Relaxed structures from a DFT study of the aqueous cleavage of the Ge-H bond of GeH(SiH3)2-H (a cluster model of SiGe) by HF; 3 further explicit waters

They can include metastable forms and fragments. Learned potentials proposed many of the starting structures.

The reactants' complex (1 F, 1 Ge, 15 H, 3 O and 2 Si atoms, singlet), relaxed in B3LYP-D4 in a continuum of water:
22
pbc="F F F"
Si 0.418 1.699 -2.798
Ge 1.581 -0.117 -1.768
Si 0.054 -1.793 -1.006
H 2.415 0.422 -0.583
F -2.692 -0.163 2.096
O -0.418 -1.547 2.958
O -1.328 1.612 1.187
O 0.997 0.645 2.075
H -0.306 1.225 -4.006
H 1.351 2.785 -3.199
H -0.577 2.258 -1.845
H 2.577 -0.741 -2.771
H -0.436 -2.584 -2.165
H 0.707 -2.719 -0.044
H -1.112 -1.163 -0.34
H -2.147 0.597 1.68
H -0.287 -2.367 2.456
H -1.291 -1.211 2.67
H -0.401 1.325 1.433
H -1.351 1.634 0.217
H 1.629 0.42 1.375
H 0.617 -0.216 2.378

The products' complex (1 F, 1 Ge, 15 H, 3 O and 2 Si atoms, singlet), relaxed in B3LYP-D4 in a continuum of water:
22
pbc="F F F"
Si 0.303 2.121 0.943
Ge 0.658 -0.244 0.901
Si -0.458 -1.611 -0.715
H -2.717 0.784 0.184
F -0.264 -0.743 2.474
O 2.013 0.307 -1.18
O 0.711 1.824 -3.043
O -0.835 -3.381 2.88
H 1.609 2.824 1.033
H -0.533 2.492 2.113
H -0.387 2.542 -0.301
H 2.052 -0.723 1.343
H -0.92 -0.762 -1.841
H 0.474 -2.644 -1.235
H -1.629 -2.282 -0.096
H -0.644 -2.429 2.742
H 1.574 0.866 -1.869
H -1.443 -3.609 2.161
H 0.382 1.284 -3.779
H -2.69 0.444 0.865
H 2.836 0.768 -0.958
H -0.091 2.174 -2.622
